Relaxed point defects in SrFSGe (R-3m)

Each is one defect in a periodic cell, named by the atoms that it adds and removes. Nearby atoms may have rearranged, and its site needn't be the most stable one. Unless it was free, the lattice is the bulk crystal's, which may come from another functional.

S in place of one Ge atom (F14Ge13S15Sr14, charge +2), relaxed in r2SCAN:
56
Lattice="-10.5043 -3.6388 0 -8.4034 7.2776 0 -2.1009 -1.2129 -11.7747" pbc="T T T"
F -16.812 -0.001 -10.971
F -12.601 -0.007 -10.972
F -8.409 -0.001 -10.969
F -14.699 3.654 -10.967
F -10.557 -3.669 -10.906
F -4.15 -0.027 -10.914
F -10.502 3.694 -10.908
Sr -14.702 1.215 -10.152
Sr -12.606 -2.395 -10.107
Sr -8.412 -2.425 -10.121
Sr -18.876 1.195 -10.103
Sr -10.502 1.218 -10.126
Sr -6.3 1.205 -10.127
Sr -12.62 4.843 -10.117
S -14.714 -1.197 -8.476
S -10.503 -1.197 -8.486
S -6.306 -1.221 -8.482
S -16.781 2.424 -8.488
S -12.615 2.42 -8.485
S -8.389 2.411 -8.482
S -10.487 6.066 -8.256
Ge -6.35 -1.278 -6.283
Ge -14.668 -1.168 -6.273
Ge -10.543 -1.195 -6.286
Ge -16.801 2.331 -6.289
Ge -12.684 2.432 -6.285
Ge -8.37 2.375 -6.278
S -10.51 6.031 -6.221
Ge -10.445 -3.624 -5.521
Ge -8.452 -0.052 -5.517
Ge -12.624 0.02 -5.529
Ge -4.364 0.061 -5.519
Ge -10.537 3.489 -5.512
Ge -14.798 3.616 -5.509
Ge -6.339 3.574 -5.518
S -4.173 -0.005 -3.352
S -10.535 -3.659 -3.345
S -12.601 0 -3.321
S -8.398 -0.017 -3.311
S -14.73 3.644 -3.309
S -6.31 3.634 -3.313
S -10.497 3.691 -3.347
Sr -14.706 1.204 -1.679
Sr -10.501 1.219 -1.681
Sr -6.307 1.207 -1.667
Sr -12.625 4.849 -1.667
Sr -8.421 -2.434 -1.638
Sr -2.094 1.225 -1.646
Sr -8.39 4.853 -1.637
F -12.598 2.435 -0.86
F -10.511 -1.213 -0.824
F -6.329 -1.233 -0.829
F -16.818 2.422 -0.817
F -8.41 2.448 -0.837
F -4.186 2.395 -0.834
F -10.509 6.061 -0.844

S in place of one Ge atom (F14Ge13S15Sr14, charge -2), loosely relaxed in r2SCAN:
56
Lattice="-10.5043 -3.6388 0 -8.4034 7.2776 0 -2.1009 -1.2129 -11.7747" pbc="T T T"
F -4.437 0.142 -11.088
F -10.435 -3.541 -10.999
F -16.834 0.048 -10.951
F -8.45 0.021 -10.977
F -12.67 0.103 -10.972
F -10.525 3.493 -10.997
F -14.825 3.636 -10.993
Sr -12.716 -2.387 -10.128
Sr -8.45 -2.379 -10.097
Sr -10.555 1.199 -10.088
Sr -14.773 1.257 -10.088
Sr -6.38 1.276 -10.099
Sr -12.697 4.884 -10.143
Sr -19.053 1.295 -10.013
S -2.307 -1.11 -8.888
S -10.575 -1.227 -8.451
S -6.389 -1.174 -8.481
S -14.792 -1.131 -8.468
S -8.49 2.421 -8.431
S -16.841 2.495 -8.441
S -12.639 2.456 -8.45
Ge -10.535 -1.312 -6.214
Ge -14.662 -1.202 -6.211
Ge -6.07 -1.142 -6.247
Ge -8.222 2.228 -6.213
Ge -16.608 2.445 -6.22
Ge -12.436 2.489 -6.22
S -9.491 5.457 -6.246
Ge -3.824 -0.034 -5.619
Ge -12.588 0.052 -5.55
Ge -14.571 3.719 -5.553
Ge -6.242 3.656 -5.555
Ge -8.317 -0.22 -5.546
Ge -10.308 -3.775 -5.405
Ge -10.227 3.469 -5.399
S -12.676 0.048 -3.297
S -8.472 0.009 -3.312
S -4.272 0.002 -3.316
S -14.775 3.664 -3.307
S -6.376 3.689 -3.307
S -10.542 -3.619 -3.207
S -10.554 3.635 -3.213
Sr -10.559 1.204 -1.658
Sr -6.337 1.231 -1.724
Sr -2.213 1.243 -1.714
Sr -14.779 1.258 -1.659
Sr -12.674 4.895 -1.692
Sr -8.432 -2.394 -1.641
Sr -8.438 4.851 -1.631
F -4.343 2.516 -0.853
F -10.555 -1.18 -0.836
F -6.326 -1.159 -0.839
F -12.663 2.438 -0.817
F -8.44 2.357 -0.828
F -16.849 2.452 -0.769
F -10.558 6.058 -0.835

S in place of one Ge atom (F14Ge13S15Sr14, charge -4), relaxed in r2SCAN:
56
Lattice="-10.5043 -3.6388 0 -8.4034 7.2776 0 -2.1009 -1.2129 -11.7747" pbc="T T T"
F -10.49 3.482 -11.072
F -10.477 -3.682 -10.982
F -16.802 -0.063 -11.023
F -8.378 -0.049 -10.986
F -4.262 -0.017 -11.019
F -12.601 0.074 -11.012
F -14.734 3.577 -10.969
Sr -8.405 -2.477 -10.057
Sr -18.954 1.152 -10.084
Sr -14.706 1.185 -10.106
Sr -10.511 1.159 -10.105
Sr -6.298 1.172 -10.104
Sr -12.556 4.801 -10.082
Sr -12.612 -2.627 -9.956
S -10.515 5.845 -8.557
S -6.268 -1.262 -8.478
S -14.731 -1.183 -8.537
S -10.492 -1.237 -8.485
S -8.387 2.339 -8.498
S -16.803 2.364 -8.491
S -12.607 2.352 -8.472
Ge -14.436 -0.903 -6.282
Ge -6.198 -1.255 -6.186
Ge -10.352 -1.142 -6.188
Ge -16.813 2.377 -6.197
Ge -8.469 2.523 -6.203
Ge -12.358 2.736 -6.223
S -13.161 -2.813 -5.911
Ge -10.797 -3.652 -5.645
Ge -8.284 0.104 -5.601
Ge -12.336 0.33 -5.592
Ge -14.674 3.573 -5.606
Ge -6.251 3.59 -5.612
Ge -10.445 4.352 -5.594
Ge -3.869 -1 -5.288
S -10.537 -3.676 -3.295
S -8.437 -0.066 -3.314
S -12.624 -0.006 -3.34
S -14.733 3.605 -3.312
S -10.571 3.566 -3.299
S -6.312 3.556 -3.329
S -4.312 -0.144 -3.182
Sr -8.448 4.791 -1.761
Sr -8.45 -2.48 -1.695
Sr -6.345 1.131 -1.695
Sr -14.738 1.167 -1.73
Sr -10.516 1.173 -1.709
Sr -2.129 1.159 -1.742
Sr -12.613 4.751 -1.65
F -4.234 2.39 -0.851
F -10.525 -1.253 -0.752
F -6.36 -1.281 -0.763
F -8.388 2.325 -0.842
F -16.817 2.373 -0.836
F -12.654 2.351 -0.812
F -10.496 6.012 -0.788

S in place of one Ge atom (F14Ge13S15Sr14, charge +1, atomic moments summing to 0.5 μB), relaxed in r2SCAN:
56
Lattice="-10.5043 -3.6388 0 -8.4034 7.2776 0 -2.1009 -1.2129 -11.7747" pbc="T T T"
F -16.818 0.001 -10.97
F -12.604 -0.008 -10.978
F -8.406 -0.005 -10.981
F -14.694 3.652 -10.973
F -10.558 -3.666 -10.916
F -4.153 -0.028 -10.917
F -10.504 3.69 -10.916
Sr -12.61 -2.399 -10.096
Sr -8.409 -2.427 -10.122
Sr -18.885 1.195 -10.087
Sr -14.705 1.215 -10.137
Sr -10.501 1.218 -10.122
Sr -6.304 1.206 -10.112
Sr -12.616 4.844 -10.096
S -14.713 -1.197 -8.481
S -10.499 -1.198 -8.485
S -6.312 -1.223 -8.479
S -16.787 2.431 -8.481
S -12.613 2.414 -8.483
S -8.395 2.408 -8.475
S -10.473 6.075 -8.253
Ge -6.319 -1.279 -6.263
Ge -10.549 -1.176 -6.272
Ge -14.733 -1.135 -6.263
Ge -8.36 2.323 -6.254
Ge -16.819 2.407 -6.265
Ge -12.658 2.389 -6.267
S -10.456 6.049 -6.203
Ge -4.333 0.092 -5.553
Ge -10.431 -3.557 -5.54
Ge -8.404 -0.092 -5.531
Ge -12.661 0.01 -5.534
Ge -10.504 3.447 -5.549
Ge -14.746 3.614 -5.522
Ge -6.367 3.638 -5.535
S -10.549 -3.664 -3.352
S -4.178 -0.013 -3.355
S -10.505 3.674 -3.356
S -12.608 -0.007 -3.315
S -8.411 -0.026 -3.312
S -14.737 3.637 -3.308
S -6.316 3.636 -3.314
Sr -8.434 -2.441 -1.651
Sr -14.714 1.203 -1.68
Sr -10.507 1.221 -1.693
Sr -6.302 1.199 -1.689
Sr -2.106 1.215 -1.657
Sr -12.618 4.847 -1.685
Sr -8.404 4.846 -1.656
F -10.519 -1.217 -0.817
F -6.332 -1.241 -0.828
F -16.826 2.418 -0.809
F -12.607 2.429 -0.848
F -8.408 2.44 -0.831
F -4.19 2.401 -0.822
F -10.509 6.058 -0.824

S in place of one Ge atom (F14Ge13S15Sr14, charge -1, atomic moments summing to 0.6 μB), loosely relaxed in r2SCAN:
56
Lattice="-10.5043 -3.6388 0 -8.4034 7.2776 0 -2.1009 -1.2129 -11.7747" pbc="T T T"
F -4.433 0.148 -11.09
F -10.453 -3.537 -10.987
F -16.822 0.03 -10.957
F -8.444 0.017 -10.965
F -12.664 0.104 -10.963
F -10.553 3.518 -10.988
F -14.826 3.632 -10.992
Sr -12.7 4.884 -10.168
Sr -12.708 -2.381 -10.145
Sr -8.455 -2.388 -10.104
Sr -10.554 1.208 -10.086
Sr -14.781 1.264 -10.1
Sr -6.383 1.279 -10.112
Sr -19.086 1.31 -10.036
S -2.344 -1.098 -8.879
S -6.397 -1.174 -8.483
S -14.793 -1.126 -8.471
S -10.575 -1.223 -8.438
S -16.879 2.477 -8.44
S -12.65 2.467 -8.445
S -8.489 2.463 -8.431
Ge -14.551 -1.197 -6.254
Ge -6.12 -1.241 -6.272
Ge -10.446 -1.326 -6.218
Ge -8.208 2.272 -6.228
Ge -16.625 2.368 -6.236
Ge -12.414 2.474 -6.231
S -9.867 5.71 -6.093
Ge -3.951 -0.046 -5.64
Ge -8.29 -0.173 -5.533
Ge -12.493 0.033 -5.539
Ge -14.581 3.632 -5.539
Ge -6.184 3.584 -5.536
Ge -10.303 -3.788 -5.375
Ge -10.231 3.526 -5.398
S -4.232 -0.012 -3.379
S -12.671 0.047 -3.307
S -8.45 0.01 -3.312
S -14.767 3.664 -3.31
S -6.365 3.676 -3.309
S -10.502 -3.607 -3.184
S -10.536 3.603 -3.209
Sr -6.325 1.227 -1.707
Sr -2.191 1.245 -1.713
Sr -14.77 1.253 -1.653
Sr -12.656 4.876 -1.695
Sr -8.413 -2.389 -1.63
Sr -10.549 1.196 -1.646
Sr -8.432 4.847 -1.627
F -4.327 2.494 -0.87
F -10.566 6.07 -0.863
F -10.543 -1.184 -0.847
F -6.303 -1.161 -0.846
F -16.844 2.449 -0.775
F -12.658 2.439 -0.824
F -8.414 2.362 -0.819

S in place of one Ge atom (F14Ge13S15Sr14, charge -3, atomic moments summing to 0.6 μB), loosely relaxed in r2SCAN:
56
Lattice="-10.5043 -3.6388 0 -8.4034 7.2776 0 -2.1009 -1.2129 -11.7747" pbc="T T T"
F -10.491 3.482 -11.063
F -10.473 -3.687 -10.965
F -16.795 -0.069 -11.015
F -8.383 -0.047 -10.983
F -4.258 -0.024 -11.01
F -12.6 0.065 -11.008
F -14.73 3.575 -10.96
Sr -8.399 -2.476 -10.065
Sr -18.95 1.146 -10.083
Sr -14.705 1.176 -10.122
Sr -10.512 1.161 -10.119
Sr -6.299 1.17 -10.114
Sr -12.549 4.801 -10.082
Sr -12.615 -2.65 -9.955
S -6.267 -1.261 -8.467
S -14.728 -1.196 -8.529
S -10.497 -1.237 -8.486
S -12.616 2.345 -8.471
S -8.392 2.332 -8.488
S -16.792 2.364 -8.481
S -10.502 5.821 -8.524
Ge -14.419 -0.925 -6.299
Ge -6.209 -1.191 -6.198
Ge -10.362 -1.149 -6.219
Ge -16.808 2.384 -6.211
Ge -8.467 2.583 -6.219
Ge -12.431 2.718 -6.245
S -13.113 -2.825 -5.913
Ge -10.758 -3.667 -5.608
Ge -8.323 0.13 -5.583
Ge -12.348 0.318 -5.575
Ge -14.723 3.645 -5.585
Ge -6.237 3.602 -5.594
Ge -10.55 4.314 -5.608
Ge -3.865 -0.973 -5.311
S -10.513 -3.677 -3.299
S -8.437 -0.072 -3.319
S -12.619 -0.007 -3.339
S -14.729 3.602 -3.317
S -10.557 3.585 -3.335
S -6.306 3.557 -3.326
S -4.305 -0.165 -3.206
Sr -8.44 -2.479 -1.672
Sr -6.337 1.129 -1.695
Sr -14.735 1.162 -1.718
Sr -10.515 1.173 -1.702
Sr -2.125 1.153 -1.736
Sr -8.437 4.788 -1.746
Sr -12.606 4.754 -1.639
F -8.391 2.328 -0.854
F -4.229 2.38 -0.86
F -10.52 -1.259 -0.755
F -6.352 -1.281 -0.768
F -16.814 2.373 -0.835
F -12.646 2.354 -0.826
F -10.491 6.01 -0.793

S in place of one F atom (F13Ge14S15Sr14, charge -1), relaxed in r2SCAN:
56
Lattice="-10.5043 -3.6388 0 -8.4034 7.2776 0 -2.1009 -1.2129 -11.7747" pbc="T T T"
F -15.485 3.167 -11.138
F -9.706 3.247 -11.127
F -10.529 -3.593 -10.982
F -16.783 0.004 -10.978
F -12.573 0.017 -10.98
F -8.408 -0.019 -10.982
F -4.237 0.684 -11.041
Sr -12.593 -2.352 -10.166
Sr -8.464 -2.431 -10.172
Sr -14.698 1.134 -10.164
Sr -10.457 1.193 -10.179
Sr -18.782 1.277 -10.177
Sr -6.394 1.288 -10.161
Sr -12.567 4.951 -9.332
S -14.737 -1.276 -8.458
S -10.503 -1.193 -8.469
S -12.584 2.267 -8.459
S -6.51 -1.081 -8.448
S -16.716 2.45 -8.447
S -8.459 2.521 -8.449
S -10.237 6.219 -8.427
Ge -10.5 -1.226 -6.25
Ge -14.707 -1.218 -6.249
Ge -6.323 -1.204 -6.217
Ge -16.802 2.409 -6.241
Ge -12.591 2.38 -6.22
Ge -8.385 2.421 -6.245
Ge -10.465 6.07 -6.201
Ge -8.442 -0.004 -5.557
Ge -14.739 3.618 -5.572
Ge -6.321 3.625 -5.555
Ge -10.513 -3.647 -5.493
Ge -12.634 -0.036 -5.54
Ge -4.227 -0.003 -5.526
Ge -10.515 3.617 -5.53
S -14.752 3.622 -3.358
S -10.524 -3.632 -3.285
S -12.598 0.007 -3.329
S -8.414 0.019 -3.35
S -4.176 -0.041 -3.314
S -6.251 3.611 -3.343
S -10.502 3.687 -3.32
Sr -8.418 -2.397 -1.704
Sr -14.698 1.214 -1.697
Sr -10.491 1.229 -1.711
Sr -6.294 1.198 -1.71
Sr -12.713 4.772 -1.658
Sr -8.281 4.804 -1.657
Sr -2.12 1.286 -1.622
F -10.422 -1.155 -0.88
F -6.413 -1.131 -0.899
F -12.577 2.267 -0.898
F -8.405 2.296 -0.897
F -16.666 2.54 -0.897
F -4.321 2.472 -0.882
S -10.507 5.989 -0.29

F in place of one Ge atom (F15Ge13S14Sr14, charge +1), loosely relaxed in r2SCAN:
56
Lattice="-10.5043 -3.6388 0 -8.4034 7.2776 0 -2.1009 -1.2129 -11.7747" pbc="T T T"
F -16.845 0.004 -11.011
F -12.604 -0.019 -10.968
F -8.39 -0.012 -11.007
F -14.704 3.651 -11.012
F -10.643 -3.712 -10.884
F -4.038 -0.1 -10.873
F -10.507 3.77 -10.897
Sr -18.857 1.168 -10.168
Sr -12.669 4.791 -10.178
Sr -8.407 -2.424 -10.139
Sr -14.723 1.225 -10.142
Sr -10.498 1.216 -10.118
Sr -6.323 1.204 -10.114
Sr -12.608 -2.347 -10.045
S -14.775 -1.169 -8.498
S -10.442 -1.185 -8.497
S -6.262 -1.226 -8.507
S -16.852 2.432 -8.514
S -12.606 2.431 -8.486
S -8.417 2.439 -8.483
S -2.093 0.024 -6.714
F -10.501 4.596 -6.499
Ge -6.126 -1.305 -6.284
Ge -14.742 -1.134 -6.265
Ge -10.371 -1.047 -6.269
Ge -12.719 2.268 -6.26
Ge -8.268 2.305 -6.256
Ge -16.927 2.487 -6.283
Ge -10.598 -3.402 -5.594
Ge -12.621 -0.075 -5.571
Ge -8.217 -0.055 -5.561
Ge -4.144 0.116 -5.601
Ge -14.763 3.593 -5.565
Ge -6.348 3.72 -5.564
Ge -10.523 3.095 -5.518
S -10.596 -3.668 -3.395
S -4.111 -0.008 -3.394
S -10.507 3.67 -3.388
S -12.584 -0.012 -3.34
S -8.402 -0.012 -3.334
S -14.776 3.629 -3.343
S -6.314 3.618 -3.335
Sr -12.64 4.826 -1.759
Sr -8.472 -2.437 -1.692
Sr -14.698 1.188 -1.734
Sr -10.497 1.229 -1.698
Sr -6.283 1.186 -1.723
Sr -2.075 1.216 -1.662
Sr -8.408 4.848 -1.716
F -16.831 2.42 -0.857
F -12.61 2.421 -0.86
F -10.529 6.026 -0.862
F -6.357 -1.262 -0.85
F -10.505 -1.184 -0.792
F -4.151 2.38 -0.815
F -8.399 2.467 -0.822

F in place of one Ge atom (F15Ge13S14Sr14, charge +3), loosely relaxed in r2SCAN:
56
Lattice="-10.5043 -3.6388 0 -8.4034 7.2776 0 -2.1009 -1.2129 -11.7747" pbc="T T T"
F -16.829 0.025 -11.029
F -12.619 0.027 -11.037
F -8.42 0.023 -11.015
F -14.701 3.663 -10.973
F -10.639 -3.679 -10.904
F -4.082 -0.062 -10.89
F -10.518 3.79 -10.881
Sr -12.632 -2.31 -10.219
Sr -18.852 1.208 -10.215
Sr -14.751 1.229 -10.221
Sr -10.502 1.181 -10.181
Sr -6.332 1.233 -10.17
Sr -8.41 -2.392 -10.14
Sr -12.674 4.823 -10.106
S -10.541 -1.264 -8.505
S -14.722 -1.197 -8.53
S -6.339 -1.159 -8.518
S -12.626 2.322 -8.51
S -16.853 2.449 -8.502
S -8.46 2.486 -8.544
S -11.745 5.245 -6.65
Ge -12.835 2.327 -6.351
Ge -8.369 2.444 -6.356
Ge -14.699 -1.313 -6.335
Ge -10.555 -1.231 -6.302
Ge -6.489 -1.163 -6.313
Ge -16.596 2.321 -6.32
F -9.09 5.836 -5.842
Ge -4.392 -0.126 -5.575
Ge -8.549 0.042 -5.566
Ge -6.274 3.584 -5.552
Ge -14.731 3.712 -5.556
Ge -10.119 4.143 -5.57
Ge -12.624 -0.093 -5.533
Ge -10.045 -3.556 -5.387
S -10.518 3.782 -3.47
S -8.393 0.023 -3.369
S -4.121 -0.001 -3.413
S -14.742 3.687 -3.366
S -6.358 3.675 -3.363
S -10.469 -3.573 -3.274
S -12.599 -0.013 -3.348
Sr -14.71 1.226 -1.758
Sr -10.494 1.28 -1.772
Sr -6.284 1.229 -1.737
Sr -2.09 1.229 -1.653
Sr -12.63 4.892 -1.704
Sr -8.397 -2.373 -1.647
Sr -8.416 4.9 -1.644
F -10.511 -1.13 -0.875
F -16.79 2.433 -0.872
F -4.167 2.407 -0.867
F -12.603 2.47 -0.925
F -8.412 2.497 -0.876
F -6.322 -1.2 -0.843
F -10.531 6.072 -0.828

F in place of one Ge atom (F15Ge13S14Sr14, charge -1), loosely relaxed in r2SCAN:
56
Lattice="-10.5043 -3.6388 0 -8.4034 7.2776 0 -2.1009 -1.2129 -11.7747" pbc="T T T"
F -10.483 -3.585 -10.976
F -16.828 0.029 -10.986
F -8.435 0.019 -10.998
F -12.646 0.062 -10.985
F -4.299 0.061 -11.008
F -10.53 3.575 -11.006
F -14.754 3.664 -10.981
Sr -8.42 -2.4 -10.115
Sr -14.747 1.237 -10.135
Sr -10.548 1.218 -10.15
Sr -6.338 1.255 -10.122
Sr -12.562 4.926 -10.063
Sr -12.665 -2.506 -10.04
Sr -19.034 1.277 -10.04
S -14.759 -1.152 -8.482
S -10.54 -1.181 -8.487
S -6.35 -1.186 -8.484
S -16.821 2.446 -8.485
S -12.64 2.435 -8.48
S -8.454 2.412 -8.485
S -10.551 6.084 -8.469
Ge -10.583 -1.202 -6.272
Ge -6.081 -1.098 -6.257
Ge -8.29 2.31 -6.266
Ge -16.819 2.455 -6.26
Ge -12.603 2.565 -6.267
Ge -14.678 -1.192 -6.235
Ge -10.591 -3.715 -5.569
Ge -3.781 -0.017 -5.587
Ge -12.636 0.118 -5.563
Ge -6.272 3.661 -5.569
Ge -14.754 3.784 -5.55
F -9.416 5.261 -5.612
Ge -8.33 -0.148 -5.536
Ge -10.337 3.547 -5.497
S -10.558 -3.606 -3.354
S -12.662 0.03 -3.32
S -8.457 0.002 -3.312
S -4.234 0.008 -3.304
S -10.586 3.603 -3.304
S -14.759 3.669 -3.318
S -6.362 3.672 -3.327
Sr -8.447 -2.412 -1.654
Sr -14.767 1.246 -1.682
Sr -10.555 1.188 -1.661
Sr -6.317 1.225 -1.726
Sr -2.17 1.233 -1.692
Sr -12.644 4.898 -1.678
Sr -8.453 4.861 -1.696
F -8.442 2.407 -0.865
F -10.542 -1.227 -0.811
F -6.344 -1.194 -0.839
F -12.648 2.446 -0.849
F -16.883 2.459 -0.818
F -4.263 2.476 -0.847
F -10.505 6.079 -0.82

F in place of one Ge atom (F15Ge13S14Sr14, charge -3), loosely relaxed in r2SCAN:
56
Lattice="-10.5043 -3.6388 0 -8.4034 7.2776 0 -2.1009 -1.2129 -11.7747" pbc="T T T"
F -10.467 -3.637 -10.955
F -16.823 -0.058 -10.986
F -12.644 0.005 -10.998
F -8.439 -0.045 -10.998
F -4.328 0.009 -11.024
F -10.54 3.469 -11.041
F -14.78 3.57 -10.993
Sr -8.423 -2.463 -10.081
Sr -10.556 1.147 -10.108
Sr -14.751 1.154 -10.103
Sr -6.349 1.178 -10.098
Sr -12.622 4.804 -10.088
Sr -12.662 -2.583 -10.02
Sr -19.037 1.171 -10.05
S -10.598 5.942 -8.623
S -6.36 -1.258 -8.477
S -14.754 -1.249 -8.484
S -12.671 2.338 -8.469
S -8.453 2.338 -8.463
S -16.856 2.377 -8.461
S -10.53 -1.264 -8.433
Ge -14.626 -1.455 -6.218
Ge -6.22 -1.139 -6.201
Ge -10.383 -0.911 -6.207
Ge -16.742 2.391 -6.213
Ge -12.516 2.522 -6.199
Ge -8.509 2.656 -6.2
F -11.818 -3.633 -5.997
Ge -3.837 -0.461 -5.61
Ge -12.652 0.049 -5.587
Ge -8.289 0.213 -5.575
Ge -6.27 3.56 -5.601
Ge -14.715 3.671 -5.608
Ge -10.637 4.21 -5.614
Ge -10.151 -3.273 -5.42
S -10.481 -3.656 -3.253
S -8.451 -0.072 -3.318
S -4.211 -0.065 -3.299
S -12.652 -0.036 -3.315
S -14.769 3.61 -3.326
S -10.557 3.59 -3.296
S -6.336 3.598 -3.327
Sr -6.312 1.144 -1.733
Sr -14.758 1.185 -1.691
Sr -10.541 1.186 -1.707
Sr -2.153 1.175 -1.694
Sr -12.619 4.808 -1.703
Sr -8.457 4.772 -1.712
Sr -8.414 -2.448 -1.628
F -10.525 -1.262 -0.777
F -6.33 -1.242 -0.805
F -8.416 2.333 -0.85
F -16.842 2.395 -0.793
F -12.666 2.364 -0.822
F -4.27 2.403 -0.841
F -10.504 6.04 -0.807

F in place of one Ge atom (F15Ge13S14Sr14, charge -2, atomic moments summing to 0.6 μB), loosely relaxed in r2SCAN:
56
Lattice="-10.5043 -3.6388 0 -8.4034 7.2776 0 -2.1009 -1.2129 -11.7747" pbc="T T T"
F -16.822 -0.063 -10.978
F -12.644 0.008 -10.999
F -8.433 -0.044 -11
F -4.313 -0.007 -11.012
F -10.549 3.478 -11.032
F -14.776 3.571 -10.986
F -10.478 -3.647 -10.926
Sr -8.423 -2.465 -10.086
Sr -14.757 1.15 -10.118
Sr -10.552 1.141 -10.129
Sr -6.348 1.178 -10.111
Sr -12.624 4.8 -10.096
Sr -12.661 -2.609 -10.002
Sr -8.543 4.809 -10.027
S -14.747 -1.254 -8.49
S -6.357 -1.26 -8.483
S -12.671 2.335 -8.49
S -8.458 2.328 -8.464
S -16.854 2.377 -8.466
S -10.634 5.902 -8.516
S -10.534 -1.271 -8.443
Ge -12.578 2.531 -6.253
Ge -14.594 -1.454 -6.243
Ge -6.216 -1.117 -6.236
Ge -10.368 -0.927 -6.234
Ge -16.728 2.402 -6.226
Ge -8.543 2.706 -6.223
F -11.857 -3.684 -5.944
Ge -3.802 -0.505 -5.621
Ge -12.617 0.074 -5.563
Ge -8.292 0.241 -5.566
Ge -6.278 3.576 -5.575
Ge -14.735 3.711 -5.555
Ge -10.732 4.217 -5.635
Ge -10.163 -3.282 -5.406
S -10.556 3.62 -3.356
S -8.443 -0.076 -3.327
S -4.178 -0.086 -3.348
S -12.641 -0.03 -3.306
S -14.762 3.615 -3.303
S -6.332 3.6 -3.316
S -10.461 -3.654 -3.24
Sr -6.301 1.141 -1.739
Sr -14.76 1.182 -1.68
Sr -10.534 1.19 -1.709
Sr -2.137 1.175 -1.693
Sr -12.612 4.811 -1.698
Sr -8.451 4.776 -1.709
Sr -8.409 -2.443 -1.603
F -8.415 2.34 -0.867
F -4.257 2.392 -0.852
F -10.518 -1.254 -0.769
F -6.317 -1.24 -0.812
F -16.841 2.395 -0.779
F -12.657 2.373 -0.837
F -10.504 6.035 -0.82

F in place of one S atom (F15Ge14S13Sr14, charge -1), loosely relaxed in r2SCAN:
56
Lattice="-10.5043 -3.6388 0 -8.4034 7.2776 0 -2.1009 -1.2129 -11.7747" pbc="T T T"
F -10.355 -3.552 -10.968
F -4.339 0.104 -10.963
F -10.501 3.468 -10.959
F -16.816 0.039 -10.914
F -12.623 -0.023 -10.918
F -8.395 0.001 -10.902
F -14.671 3.637 -10.906
Sr -12.606 -2.505 -10.101
Sr -8.335 -2.412 -10.058
Sr -10.52 1.148 -10.057
Sr -18.974 1.265 -10.093
Sr -6.342 1.271 -10.056
Sr -12.523 4.892 -10.084
F -10.501 6.069 -10.057
Sr -14.703 1.217 -10.033
S -10.512 -1.305 -8.428
S -14.668 -1.247 -8.431
S -6.217 -1.175 -8.432
S -16.848 2.425 -8.431
S -12.574 2.468 -8.429
S -8.469 2.48 -8.431
Ge -10.476 6.07 -6.632
Ge -10.49 -1.262 -6.184
Ge -14.691 -1.236 -6.186
Ge -6.254 -1.192 -6.187
Ge -16.839 2.445 -6.183
Ge -8.44 2.447 -6.185
Ge -12.578 2.455 -6.184
Ge -10.638 -3.702 -5.512
Ge -4.11 -0.057 -5.528
Ge -12.615 0.008 -5.518
Ge -8.418 -0.007 -5.523
Ge -14.738 3.64 -5.515
Ge -6.332 3.633 -5.52
Ge -10.539 3.768 -5.523
S -10.514 -3.651 -3.26
S -12.616 0.005 -3.273
S -8.408 0.006 -3.281
S -4.19 -0.007 -3.276
S -14.695 3.648 -3.27
S -10.51 3.641 -3.269
S -6.305 3.64 -3.277
Sr -8.395 -2.42 -1.654
Sr -14.713 1.223 -1.637
Sr -10.513 1.211 -1.642
Sr -6.297 1.21 -1.646
Sr -2.111 1.213 -1.643
Sr -8.411 4.837 -1.64
Sr -12.591 4.856 -1.63
F -10.498 -1.212 -0.789
F -6.249 -1.187 -0.79
F -8.408 2.348 -0.785
F -16.808 2.427 -0.783
F -12.609 2.421 -0.754
F -4.262 2.47 -0.786
F -10.504 6.065 -0.762
